Relaxed structures: amorphous SiO2/HfO2 with an oxide layer of 75% V and 25% Al

Each slab has the added oxide between SiO2 below and HfO2 above. Learned potentials melted, quenched and relaxed it. DFT then relaxed only its middle, for up to 12 steps.

A slab (Al2Hf24O114Si24V6), relaxed in r2SCAN:
170
Lattice="10.5 0 0 0 10.5 0 0 0 30" pbc="T T F"
O 4.412 6.795 5.416
O 7.144 5.593 5.517
O 6.762 8.245 5.555
O 9.366 8.758 5.564
O 7.743 0.365 5.75
O 1.712 7.989 5.746
Si 6.051 6.814 5.931
O 9.973 4.476 5.998
O 1.966 5.513 5.952
Si 2.872 6.86 6.136
Si 7.913 9.271 6.145
O 7.751 3.126 6.295
Si 8.308 4.665 6.321
O 5.55 1.588 6.426
Si 0.274 8.526 6.384
Si 7.18 1.645 6.625
Si 0.908 4.649 6.858
O 0.64 10.018 6.875
O 3.124 0.401 6.976
O 1.903 3.441 7.381
Si 4.538 0.977 7.543
O 5.881 6.712 7.543
O 10.245 7.582 7.584
O 8.402 5.485 7.718
O 3.268 7.054 7.714
Si 1.796 0.036 7.846
O 7.734 9.245 7.793
O 4.245 4.676 7.919
O 7.498 1.3 8.203
O 0.429 5.288 8.29
Si 4.544 6.226 8.301
Si 3.195 3.532 8.393
Si 9.655 6.299 8.369
O 5.365 10.351 8.394
O 4.045 2.17 8.501
O 1.057 1.199 8.741
Si 6.973 10.341 8.752
O 2.264 9.379 8.892
O 9.06 6.758 9.773
O 2.862 4.016 9.891
O 4.803 6.532 9.868
Si 0.702 1.191 10.324
O 7.173 10.116 10.3
Si 1.781 8.944 10.392
O 1.039 7.493 10.545
O 9.703 1.744 10.592
O 5.761 4.238 10.667
O 0.805 10.164 10.865
Si 5.6 5.821 11.074
O 1.652 2.177 11.174
Si 2.087 3.726 11.264
O 0.94 4.859 11.307
Si 8.558 7.008 11.28
O 5.63 1.595 11.367
O 7.051 6.435 11.416
O 3.02 8.835 11.456
O 8.569 8.55 11.706
V 6.153 3.001 11.849
Si 0.762 6.396 11.76
Si 7.58 9.799 11.825
O 7.9 3.063 12.025
Si 9.05 1.928 12.058
O 9.708 6.396 12.236
O 4.68 5.873 12.404
O 8.383 0.524 12.501
O 2.929 3.912 12.624
O 6.319 9.421 12.754
O 1.803 6.816 12.942
V 2.81 8.289 13.129
O 10.164 2.428 13.153
O 5.338 3.498 13.337
Si 4.167 4.648 13.349
O 4.372 8.113 13.928
O 1.949 9.375 13.867
Si 5.728 8.954 14.182
O 3.794 5.22 14.796
V 9.922 2.155 14.889
O 8.228 2.073 14.989
O 5.247 10.298 15.011
O 6.774 8.161 15.1
O 10.498 0.58 15.278
O 6.671 4.684 15.37
Al 7.172 3.109 15.873
O 10.443 3.271 15.968
O 5.815 2.086 16.317
Si 3.234 5.469 16.292
O 9.364 8.761 16.457
V 5.497 0.464 16.583
O 2.149 4.328 16.642
Al 7.631 8.509 16.561
O 2.716 6.935 16.724
V 10.316 10.152 16.791
O 10.175 5.733 17.008
Hf 6.435 5.393 17.131
O 6.849 10.03 17.211
O 1.355 9.888 17.323
O 4.462 5.389 17.417
O 4.096 0.411 17.504
O 7.648 3.713 17.477
V 0.586 4.561 17.541
O 7.457 7.053 17.574
O 9.376 0.507 17.916
Hf 3.038 7.007 18.736
O 10.181 3.718 18.81
O 1.535 5.498 18.942
O 4.403 8.544 18.885
Hf 2.804 10.312 18.974
O 1.683 1.381 19.168
O 6.668 1.718 19.22
O 6.567 5.148 19.243
O 1.867 8.515 19.337
Hf 8.024 0.16 19.515
Hf 8.048 3.454 19.473
O 7.177 8.752 19.536
Hf 7.914 6.819 19.646
O 9.763 7.338 19.85
O 8.995 1.911 20.288
O 4.262 0.061 20.448
O 8.845 5.076 20.449
O 4.133 6.524 20.399
O 4.261 3.338 20.546
O 9.67 10.081 20.483
Hf 0.375 5.13 20.613
Hf 5.45 8.737 20.609
Hf 0.446 1.503 20.678
Hf 5.389 1.731 20.798
Hf 5.266 4.987 20.849
Hf 0.482 8.585 20.804
O 1.151 3.373 21.228
O 6.642 6.914 21.242
O 6.699 10.457 21.246
O 6.77 3.387 21.259
O 1.377 6.772 21.324
O 1.584 10.342 21.272
O 0.251 1.613 22.886
O 5.497 1.614 22.91
O 0.25 5.111 22.886
O 5.496 5.113 22.908
O 0.25 8.612 22.886
O 5.496 8.613 22.909
O 2.779 1.606 23.095
O 8.024 1.615 23.093
O 2.778 5.108 23.092
O 8.023 5.113 23.094
O 2.779 8.608 23.095
O 8.021 8.614 23.096
Hf 1.664 3.357 23.371
Hf 6.909 3.363 23.392
Hf 1.664 6.858 23.371
Hf 6.909 6.862 23.391
Hf 1.665 10.357 23.373
Hf 6.909 10.364 23.391
Hf 4.244 1.607 24.493
Hf 9.501 1.612 24.473
Hf 4.243 5.107 24.49
Hf 9.501 5.111 24.473
Hf 4.245 8.607 24.492
Hf 9.5 8.612 24.473
O 0.295 3.359 24.841
O 0.294 6.863 24.84
O 0.292 10.362 24.841
O 3.097 3.357 24.908
O 5.54 3.361 24.867
O 8.355 3.364 24.909
O 3.096 6.857 24.909
O 5.54 6.859 24.866
O 8.354 6.862 24.907
O 3.096 10.357 24.913
O 5.54 10.361 24.865
O 8.353 10.365 24.908

A slab (Al2Hf24O114Si24V6), relaxed in r2SCAN:
170
Lattice="10.5 0 0 0 10.5 0 0 0 30" pbc="T T F"
O 4.008 6.889 5.457
O 0.987 2.714 5.595
O 1.86 5.415 5.583
O 1.375 8.033 5.64
O 0.278 0.039 5.787
O 5.607 4.732 5.827
O 6.736 7.254 5.841
O 9.162 8.438 5.995
Si 2.464 6.873 6.053
O 5.872 1.86 6.178
Si 0.933 4.253 6.216
Si 5.41 6.345 6.151
O 9.908 4.815 6.322
Si 0.179 8.973 6.294
Si 1.073 1.298 6.446
O 6.916 9.828 6.44
Si 6.163 3.413 6.644
Si 7.649 8.38 6.632
O 2.594 0.757 6.667
O 7.766 3.491 6.663
Si 6.219 0.589 7.175
Si 8.824 4.387 7.462
O 1.383 4.031 7.746
O 5.21 6.527 7.749
O 2.664 7.051 7.673
O 4.829 0.07 7.871
O 0.377 8.959 7.892
O 0.527 1.597 7.976
Si 3.307 0.58 8.122
O 5.564 3.476 8.145
O 8.032 5.595 8.142
O 7.77 8.082 8.243
O 7.292 1.156 8.287
Si 3.836 6.4 8.6
O 3.392 2.081 8.745
Si 0.557 3.048 8.725
O 9.531 3.603 8.702
O 3.46 4.846 8.723
Si 4.21 3.451 9.008
O 2.446 10.055 9.085
Si 7.946 6.796 9.199
Si 1.065 9.285 9.297
Si 7.416 0.947 9.926
O 9.348 6.856 9.967
O 4.173 7.051 10.053
O 1.268 7.911 10.108
O 1.152 3.094 10.219
O 0.165 10.283 10.168
O 6.752 6.537 10.261
O 7.979 9.943 10.336
O 4.647 3.413 10.52
O 8.773 1.655 10.571
O 6.163 1.286 10.933
Si 0.176 6.983 10.861
Si 9.346 0.158 10.961
O 0.876 5.569 11.096
Si 5.387 6.738 11.107
Si 1.183 4.044 11.557
Si 4.287 4.011 11.952
O 4.959 5.468 12.02
O 2.7 4.027 12.179
O 10.237 7.723 12.215
O 5.659 7.876 12.226
Si 5.674 1.489 12.475
O 9.598 10.309 12.51
O 0.142 3.546 12.633
O 4.494 0.39 12.841
O 5.085 2.947 12.893
Si 9.524 8.813 13.154
O 7.965 8.501 13.351
O 6.784 1.168 13.632
Si 6.507 7.881 13.616
O 8.14 3.477 14.166
Al 9.954 3.937 14.154
O 6.716 6.514 14.408
V 4.407 10.119 14.413
O 9.678 5.609 14.529
O 10.326 8.784 14.534
O 2.91 9.331 14.519
O 5.663 8.95 14.566
V 7.365 2.221 14.953
O 0.183 3.067 15.454
O 4.491 0.681 15.699
O 8.593 1.444 15.717
Hf 8.217 6.041 15.663
Hf 1.294 9.16 15.695
O 6.172 2.655 16.238
O 8.227 9.552 16.194
O 3.34 3.108 16.265
O 0.806 0.292 16.562
O 7.954 4.484 16.747
Hf 10.271 1.946 16.925
O 9.484 7.235 16.914
V 4.338 2.148 16.999
O 1.6 7.796 17.043
O 6.944 7.373 17.115
V 8.324 8.506 17.359
O 0.832 3.698 17.938
O 6.199 0.981 18.248
O 3.395 1.311 18.235
O 8.58 2.206 18.23
Hf 6.995 3.517 18.155
O 4.97 3.139 18.486
O 4.451 6.012 18.638
Hf 0.522 7.36 18.59
O 9.727 8.991 18.674
O 7.297 9.024 18.89
O 0.294 1.448 19
O 6.993 5.404 19.006
O 9.911 5.556 18.99
Hf 5.999 7.159 18.955
O 4.898 9.102 18.966
V 0.855 4.37 19.402
V 6.22 10.411 19.417
O 1.803 5.959 19.532
O 1.722 8.872 19.565
Al 1.019 0.051 19.73
Hf 3.783 2.163 20.084
O 2.39 3.64 20.104
Hf 9.111 1.913 20.17
O 7.789 3.489 20.235
Hf 3.675 5.407 20.299
O 7.641 0.361 20.429
Hf 8.478 5.442 20.397
Hf 3.522 9.207 20.406
Hf 8.725 8.88 20.473
O 2.501 0.525 20.557
O 7.436 7.246 20.582
O 4.984 0.369 20.746
O 10.271 3.717 20.735
O 4.543 7.3 20.843
O 10.056 7.368 20.819
O 10.154 0.054 20.898
O 4.814 3.816 20.899
O 3.681 2.025 22.502
O 8.931 2.028 22.49
O 3.681 5.524 22.502
O 8.935 5.53 22.487
O 3.677 9.031 22.502
O 8.931 9.038 22.488
O 0.963 2.029 22.693
O 6.209 2.026 22.696
O 0.963 5.526 22.689
O 6.209 5.529 22.688
O 0.96 9.03 22.695
O 6.207 9.029 22.689
Hf 5.092 0.278 22.985
Hf 10.346 0.281 22.975
Hf 5.096 3.777 22.982
Hf 10.348 3.777 22.973
Hf 5.094 7.278 22.983
Hf 10.35 7.278 22.971
Hf 2.432 2.025 24.088
Hf 7.686 2.027 24.078
Hf 2.431 5.523 24.086
Hf 7.685 5.529 24.072
Hf 2.43 9.027 24.088
Hf 7.684 9.029 24.074
O 8.979 3.779 24.444
O 8.982 7.281 24.441
O 1.285 0.279 24.509
O 3.728 0.277 24.463
O 6.539 0.276 24.507
O 8.98 0.281 24.451
O 1.284 3.778 24.509
O 3.729 3.773 24.458
O 6.54 3.781 24.503
O 1.287 7.275 24.504
O 3.729 7.276 24.458
O 6.541 7.28 24.502

A slab (Al2Hf24O114Si24V6), relaxed in r2SCAN:
170
Lattice="10.5 0 0 0 10.5 0 0 0 30" pbc="T T F"
O 7.545 0.778 5.357
O 10.329 0.141 5.473
O 1.851 8.677 5.585
O 4.796 1.503 5.701
O 2.401 5.958 5.803
O 2.276 0.732 5.851
O 6.737 3.185 5.869
Si 8.825 0.057 6.085
Si 6.364 1.635 6.114
O 4.416 7.71 6.086
O 8.548 8.969 6.08
Si 2.773 7.508 6.238
Si 1.202 10.078 6.178
O 6.147 5.694 6.281
O 2.776 3.269 6.361
Si 3.366 1.736 6.468
O 0.393 4.509 6.817
Si 2.027 4.667 6.771
Si 6.69 4.343 6.981
O 9.346 6.672 7.022
Si 5.548 6.995 7.042
Si 8.456 7.984 7.346
O 8.212 4.478 7.524
O 8.913 0.657 7.618
Si 9.656 5.201 7.633
O 6.854 7.806 7.554
O 6.475 1.238 7.696
O 2.497 7.604 7.838
O 0.888 9.844 7.769
O 3.584 1.217 7.983
O 5.593 3.934 8.124
O 2.55 5.073 8.259
O 4.798 6.534 8.403
Si 7.773 1.135 8.68
Si 3.217 6.475 8.749
O 9.142 8.653 8.651
Si 0.05 9.358 9.071
O 10.115 5.268 9.18
O 8.241 2.534 9.356
Si 3.931 1.057 9.53
Si 5.301 3.683 9.701
O 5.137 2.077 9.927
O 7.421 0.199 9.956
O 0.843 8.273 9.991
O 10.269 0.081 10.116
O 4.392 10.088 10.087
O 2.567 1.427 10.331
O 3.929 4.243 10.33
O 3.072 6.814 10.284
O 6.606 4.306 10.452
Si 7.858 3.312 10.743
Si 10.362 5.035 10.758
O 1.358 4.484 11.064
O 9.188 4.041 11.292
Si 7.323 0.621 11.539
O 10.202 6.448 11.529
Si 0.567 7.808 11.533
Si 2.889 4.273 11.59
Si 4.598 9.8 11.694
Si 10.207 0.028 11.751
O 7.209 2.227 11.754
Si 3.312 7.056 11.857
Si 2.426 1.378 11.956
O 4.44 8.214 12.054
O 6.079 10.293 12.157
O 8.735 0.38 12.283
O 0.888 0.995 12.313
O 10.327 9.01 12.284
O 2.868 2.879 12.438
O 1.919 7.641 12.395
O 3.474 0.22 12.453
O 3.453 5.546 12.469
O 2.216 1.148 14.886
O 7.638 5.803 15.264
O 3.268 7.513 15.411
O 10.3 6.215 15.713
V 3.002 1.104 16.25
V 8.812 5.477 16.258
O 4.031 9.991 16.265
O 7.352 1.109 16.363
O 3.962 2.506 16.383
O 6.95 9.022 16.625
O 8.846 3.735 16.676
V 3.025 8.164 16.813
O 1.536 9.196 16.76
O 9.633 9.351 16.84
O 6.243 3.34 16.964
Hf 0.085 7.61 17.128
V 7.617 2.561 17.217
V 5.453 9.462 17.212
Al 8.174 10.257 17.311
Al 0.355 0.069 17.474
O 1.786 1.166 17.533
V 4.198 3.972 17.534
O 5.057 5.49 17.488
O 9.414 1.168 17.678
O 2.654 4.34 17.706
O 8.79 6.602 17.688
O 2.075 6.959 17.71
O 4.6 8.103 17.962
O 5.816 0.175 18.234
O 7.38 2.301 19.132
O 4.584 3.383 19.172
O 0.068 7.747 19.171
O 8.056 10.083 19.162
Hf 5.652 6.247 19.27
O 0.414 10.378 19.31
O 3.763 0.764 19.448
O 7.351 5.111 19.403
O 0.31 2.496 19.575
O 0.156 5.289 19.609
Hf 1.959 1.269 19.846
Hf 9.176 1.319 19.753
O 3.752 5.906 19.823
Hf 1.822 6.509 19.779
Hf 8.915 6.538 19.833
Hf 5.495 1.426 19.893
O 6.926 7.678 19.858
O 2.307 2.907 20.981
Hf 0.315 3.889 21.043
O 1.937 7.989 20.979
Hf 0.393 9.161 21.022
Hf 7.511 9.283 20.97
Hf 7.3 3.932 21.076
Hf 3.867 4.209 21.056
O 8.968 2.802 21.202
O 9.131 8.014 21.228
O 5.969 0.09 21.275
O 9.115 0.102 21.438
O 5.568 2.837 21.354
O 5.667 5.408 21.356
O 1.716 0.215 21.482
O 1.979 5.282 21.482
O 8.969 5.313 21.487
O 0.32 4.186 23.141
O 3.821 4.185 23.139
O 7.323 4.187 23.137
O 0.313 9.437 23.134
O 3.822 9.435 23.134
O 7.332 9.437 23.134
O 0.32 1.464 23.328
O 3.821 1.461 23.329
O 7.323 1.464 23.325
O 0.319 6.712 23.33
O 3.82 6.71 23.331
O 7.321 6.713 23.326
Hf 2.068 0.35 23.617
Hf 5.574 0.348 23.615
Hf 9.071 0.345 23.619
Hf 2.068 5.596 23.624
Hf 5.571 5.597 23.62
Hf 9.069 5.595 23.621
Hf 0.32 2.93 24.723
Hf 3.821 2.933 24.72
Hf 7.323 2.931 24.719
Hf 0.318 8.184 24.718
Hf 3.821 8.183 24.717
Hf 7.322 8.183 24.716
O 2.07 1.784 25.144
O 5.572 1.783 25.143
O 9.071 1.78 25.146
O 2.071 4.226 25.096
O 5.572 4.225 25.091
O 9.067 4.223 25.095
O 2.069 7.037 25.146
O 5.571 7.035 25.144
O 9.068 7.031 25.146
O 2.067 9.476 25.085
O 5.573 9.476 25.085
O 9.071 9.475 25.096

A slab (Al2Hf24O114Si24V6), relaxed in r2SCAN:
170
Lattice="10.5 0 0 0 10.5 0 0 0 30" pbc="T T F"
O 3.939 5.173 5.439
O 6.318 6.711 5.416
O 8.316 8.392 5.595
O 9.181 1.003 5.736
O 1.421 1.264 5.67
O 1.202 4.577 5.735
O 3.978 0.631 5.871
O 8.992 4.563 5.933
O 10.44 6.802 5.942
O 5.67 9.144 5.903
O 0.269 9.429 5.871
O 6.534 1.057 6.095
Si 5.37 5.598 6.108
Si 6.825 8.054 6.178
Si 0.126 0.5 6.254
O 6.305 4.277 6.264
Si 2.709 4.539 6.327
Si 9.786 8.22 6.301
Si 10.389 5.257 6.415
Si 5.329 0.082 6.545
Si 2.78 1.459 6.539
O 3.137 3.019 6.624
Si 7.97 1.132 6.818
Si 7.769 4.099 6.923
O 8.038 2.604 7.453
O 4.993 6.322 7.508
O 2.613 5.385 7.711
O 7.034 8.044 7.806
O 0.086 0.824 7.866
O 9.595 8.329 7.917
O 8.042 10.459 7.93
O 2.591 0.856 8.04
O 10.423 5.112 8.05
O 5.168 0.045 8.168
O 7.86 4.992 8.272
Si 8.206 8.943 8.495
Si 3.793 6.082 8.552
Si 1.27 0.757 8.967
Si 9.235 4.966 9.142
O 3.577 7.427 9.374
O 4.27 4.806 9.556
Si 5.176 0.664 9.707
O 1.142 2.062 9.895
O 4.329 2.062 9.948
O 1.342 9.928 9.886
O 9.531 3.678 10.016
O 6.715 0.993 10.138
O 8.835 6.216 10.148
O 8.154 9.001 10.066
Al 4.861 8.167 10.232
Si 4.145 3.584 10.63
O 6.154 7.094 10.56
O 4.724 9.846 10.553
O 9.391 1.226 10.772
Si 10.364 2.531 10.769
Si 7.53 6.458 11.144
Si 7.841 1.126 11.284
O 2.727 3.824 11.396
Si 1.202 9.483 11.422
Si 8.565 8.95 11.624
O 10.197 8.764 11.673
O 5.229 3.614 11.834
O 7.328 5.082 11.903
O 2.021 8.23 11.984
O 7.603 2.471 12.069
O 0.384 3.096 12.193
O 0.894 5.683 12.193
O 8.037 7.576 12.242
O 7.915 10.287 12.242
O 1.317 0.237 12.442
Si 1.541 4.238 12.423
Si 6.7 3.735 12.506
Al 0.671 7.303 12.682
O 2.083 4.218 13.981
O 6.804 3.702 14.082
V 1.469 0.164 14.223
O 10.405 7.748 14.159
O 2.587 9.364 14.697
O 2.177 1.631 14.771
O 0.063 0.028 14.92
O 8.323 6.484 15.077
V 2.65 3.217 15.319
O 6.721 1.038 15.376
O 4.319 3.027 15.429
Si 9.347 7.744 15.375
O 8.252 9.023 15.44
Hf 6.287 3.087 15.922
O 5.741 5.287 15.892
O 5.207 9.191 15.85
V 6.828 9.967 15.978
V 3.444 9.146 16.221
V 7.245 5.83 16.303
O 2.065 3.576 16.811
O 7.899 4.314 16.844
O 10.177 7.513 16.763
O 2.788 7.738 16.925
O 2.949 10.423 17.111
O 7.085 7.058 17.467
O 6.968 10.23 17.591
O 6.316 2.671 17.828
Hf 1.133 7.274 18.081
O 0.916 5.316 18.62
O 0.912 9.226 18.728
O 1.044 1.925 18.887
O 8.849 1.946 18.942
O 3.541 5.291 18.902
O 3.545 1.96 19.012
Hf 2.25 3.728 19.002
Hf 7.622 3.663 19.043
O 8.828 5.485 19.026
Hf 2.189 0.298 19.233
O 3.749 9.103 19.159
O 8.483 8.983 19.29
Hf 7.598 7.064 19.429
Hf 7.535 0.438 19.464
O 6.416 5.211 19.766
O 0.655 7.257 20.157
O 5.829 7.681 20.207
O 6.644 2.234 20.259
O 5.814 10.331 20.357
Hf 10.235 2.032 20.489
Hf 10.247 5.413 20.457
Hf 4.602 5.654 20.459
Hf 10.146 9.024 20.481
Hf 4.756 1.837 20.576
O 0.981 3.751 20.649
V 4.587 8.911 20.556
O 0.805 0.229 20.757
O 8.888 3.717 20.922
O 3.452 0.2 21.01
O 8.811 0.316 21.024
O 3.831 3.727 20.954
O 8.82 7.158 21.061
O 3.567 7.376 21.065
O 4.76 1.986 22.66
O 10.009 1.985 22.658
O 4.76 5.491 22.659
O 10.01 5.494 22.655
O 4.76 8.992 22.659
O 10.011 8.992 22.657
O 2.232 1.995 22.853
O 7.482 1.996 22.853
O 2.233 5.494 22.854
O 7.481 5.495 22.852
O 2.232 8.994 22.852
O 7.484 8.993 22.853
Hf 3.348 0.244 23.142
Hf 8.598 0.245 23.14
Hf 3.347 3.745 23.146
Hf 8.595 3.746 23.142
Hf 3.348 7.246 23.143
Hf 8.598 7.244 23.14
Hf 0.762 1.991 24.242
Hf 6.012 1.992 24.244
Hf 0.761 5.493 24.242
Hf 6.012 5.494 24.244
Hf 0.762 8.993 24.242
Hf 6.014 8.993 24.243
O 4.72 0.245 24.615
O 9.969 0.244 24.614
O 4.719 3.743 24.617
O 9.969 3.746 24.611
O 4.719 7.247 24.615
O 9.968 7.246 24.614
O 1.909 0.244 24.666
O 7.16 0.243 24.666
O 1.91 3.743 24.67
O 7.16 3.745 24.669
O 1.91 7.243 24.667
O 7.161 7.242 24.668

A slab (Al2Hf24O114Si24V6), relaxed in r2SCAN:
170
Lattice="10.5 0 0 0 10.5 0 0 0 30" pbc="T T F"
O 1.486 5.811 5.315
O 1.448 0.438 5.609
O 2.027 2.975 5.571
O 0.643 8.482 5.671
O 9.312 0.175 5.989
O 3.98 1.221 5.986
Si 1.259 4.335 6.028
O 10.128 4.132 6.068
O 6.756 0.891 6.152
Si 1.515 7.2 6.224
O 5.111 9.277 6.232
Si 0.287 9.986 6.231
Si 2.407 1.551 6.305
O 3.102 7.544 6.438
Si 5.26 0.381 6.557
Si 8.188 0.898 6.964
Si 4.492 8.036 7.116
O 7.865 5.227 7.244
O 8.543 2.497 7.29
Si 9.067 4.085 7.323
O 5.612 6.841 7.311
O 1.867 4.511 7.531
O 0.76 6.857 7.63
O 2.063 1.444 7.935
O 0.387 9.993 7.854
Si 6.961 6.324 8.11
O 5.217 0.581 8.158
O 8.077 10.421 8.309
Si 0.943 5.465 8.451
O 7.754 7.709 8.543
O 10.018 4.666 8.574
O 4.125 8.691 8.573
Si 0.948 0.635 8.855
Si 7.738 9.168 9.256
Si 4.861 9.972 9.266
O 6.619 5.617 9.582
O 0.281 1.769 9.83
O 7.575 3.061 9.829
O 1.579 5.999 9.808
O 6.27 9.427 9.878
O 1.611 10.079 9.896
O 8.846 9.168 10.433
Si 7.09 4.348 10.462
O 4.051 10.445 10.587
O 1.785 3.753 10.92
Si 1.023 2.357 11.17
Si 2.544 10.327 11.172
Si 1.613 5.331 11.255
O 2.09 1.282 11.748
O 0.21 5.705 12.024
Si 8.704 9.202 12.033
O 6.961 4.521 12.067
O 2.832 5.927 12.083
O 2.3 9.185 12.293
O 0.021 2.718 12.398
O 8.071 0.209 12.453
O 7.668 8.124 12.564
O 10.178 9.188 12.672
O 4.586 4.31 13
O 4.965 6.985 13.207
O 6.214 2.21 13.271
Si 6.089 3.848 13.295
Si 3.914 5.792 13.283
Si 1.112 8.923 13.397
V 6.92 0.636 13.637
Si 0.121 6.069 13.605
Al 6.295 7.978 13.635
O 5.906 9.81 13.73
Si 0.494 2.969 13.917
O 1.069 7.356 13.886
O 9.172 6.352 14.227
O 0.554 4.601 14.286
O 2.033 2.697 14.5
O 1.362 9.929 14.622
O 3.157 5.635 14.701
O 10.26 1.912 14.845
O 6.501 4.355 14.796
O 7.803 0.68 15.109
O 6.941 7.446 15.169
Si 8.476 7.162 15.462
O 9.211 8.659 15.529
Hf 1.333 1.019 15.799
Hf 2.312 4.284 15.849
O 3.571 0.942 15.97
V 8.774 10.168 16.258
O 9.346 3.803 16.481
O 4.213 3.933 16.532
V 5.878 4.233 16.484
O 0.964 5.431 16.841
O 10.184 0.32 16.855
O 8.855 6.426 16.864
O 1.69 2.644 17.172
O 6.62 2.901 17.23
V 9.834 4.983 17.391
V 3.727 0.458 17.548
O 6.173 5.565 17.47
O 7.723 9.907 17.496
O 2.25 10.069 17.753
O 5.092 10.153 18.058
O 0.114 8.647 18.763
O 3.573 1.665 18.861
O 0.192 4.169 18.871
O 8.343 4.705 18.958
O 8.791 1.376 19.053
O 5.589 7.916 19.055
Hf 7.325 2.718 19.154
Hf 1.731 2.824 19.205
O 2.74 4.751 19.248
O 8.029 7.903 19.244
Hf 6.794 9.61 19.348
O 1.026 0.853 19.443
Hf 6.818 6.213 19.389
O 2.492 7.919 19.356
V 1.378 9.494 19.398
Al 1.887 6.268 19.73
O 6.179 1.23 19.829
O 5.88 4.088 19.799
O 0.26 6.345 20.367
Hf 9.614 4.508 20.608
Hf 4.259 8.046 20.581
Hf 9.484 8.016 20.59
Hf 4.37 0.911 20.659
Hf 9.841 1.046 20.653
Hf 4.229 4.61 20.685
O 0.399 2.84 20.884
O 5.416 6.306 20.869
O 5.473 9.639 20.944
O 2.999 9.881 20.889
O 0.39 9.578 20.959
O 8.294 9.828 20.968
O 3.267 2.759 21.065
O 8.276 2.916 21.076
O 8.267 6.23 21.107
O 2.95 6.306 21.17
O 9.421 1.056 22.742
O 9.422 4.554 22.745
O 9.425 8.051 22.746
O 4.174 1.047 22.754
O 4.178 4.549 22.751
O 4.178 8.042 22.757
O 1.647 1.042 22.938
O 6.893 1.057 22.946
O 1.647 4.542 22.94
O 1.651 8.041 22.945
O 6.896 8.054 22.949
O 6.895 4.559 22.951
Hf 2.763 2.794 23.231
Hf 8.009 2.806 23.23
Hf 2.765 6.29 23.235
Hf 8.011 6.305 23.235
Hf 2.764 9.793 23.236
Hf 8.008 9.806 23.229
Hf 0.173 1.044 24.326
Hf 5.425 1.052 24.339
Hf 0.175 4.542 24.329
Hf 5.424 4.552 24.341
Hf 0.176 8.043 24.33
Hf 5.426 8.049 24.344
O 4.131 2.801 24.708
O 9.381 2.802 24.702
O 4.128 6.293 24.716
O 9.379 6.3 24.708
O 4.127 9.799 24.715
O 9.378 9.806 24.7
O 1.323 2.791 24.753
O 6.574 2.803 24.761
O 1.32 6.289 24.753
O 6.573 6.306 24.767
O 1.318 9.792 24.753
O 6.57 9.803 24.758
